Orthorhombic Hf3CP from first principles

Hf3CP was derived from Sc3CP (Cmcm; itself a constructed crystal) by replacing Sc by Zr, then replacing Zr by Hf.

Our DFT code relaxed the cell in r2SCAN, with our DFT code's soft PAW datasets, plane waves to 500 eV, Gaussian smearing of 0.1 eV. That geometry also served for the hybrid HSE06 (our DFT code). A copy was also relaxed with PBEsol (our DFT code).

Computing times, on virtual CPUs of a shared AMD EPYC server
Method | k-points | One run
r2SCAN (our DFT code) | 9×9×4 | 2.1 min on 1 CPU
r2SCAN (VASP) | 9×9×4 | not given
PBEsol (our DFT code) | 9×9×4 | 65 s on 1 CPU
r2SCAN+SOC (our DFT code) | 9×9×4 | 1.7 min on 4 CPUs
HSE06 (our DFT code) | 9×9×4 | 94 s on 12 CPUs
HSEsol (our DFT code) | 9×9×4 | 92 s on 12 CPUs
One run is the wall time to compute the 10-atom cell from scratch, at fixed geometry with those k-points, plus any analysis of its bands, orbitals and charges, which differs between methods.

The formation energy's elemental references include diamond-cubic C and orthorhombic P. HSE06 tends to make a metal's bands too wide and its moments too large, so a GGA is often nearer to measurement. The density of states is a broadened average over interpolated bands, and can be 20% or more from the value at the Fermi level itself.

The crystal is orthorhombic (Cmcm). Its primitive cell in JSON:
{"lattice_angstrom": [[1.7053, -5.4456, 0.0], [1.7053, 5.4456, 0.0], [0.0, 0.0, 8.5426]], "species": ["C", "C", "P", "P", "Hf", "Hf", "Hf", "Hf", "Hf", "Hf"], "fractional": [[0.0, 0.0, 0.0], [0.0, 0.0, 0.5], [0.2542, 0.7458, 0.25], [0.7458, 0.2542, 0.75], [0.9361, 0.0639, 0.25], [0.0639, 0.9361, 0.75], [0.6331, 0.3669, 0.0587], [0.3669, 0.6331, 0.9413], [0.3669, 0.6331, 0.5587], [0.6331, 0.3669, 0.4413]]}

At 0 K, the machine-learned potential PET-OMAD-S finds no imaginary vibration in a supercell of 80 atoms.

Property | r2SCAN | HSE06 | PBEsol
Formation energy (eV/atom) | −1.155 | n/a | −1.110
Volume per atom (Å³) | 15.87 | n/a | 15.52
Density of states within 0.4 eV of E_F (states/eV per atom) | 0.35 | 0.29 | 0.37

It has no band gap in r2SCAN, and the states at the Fermi level are mainly Hf d. It has none in HSE06 or HSEsol either.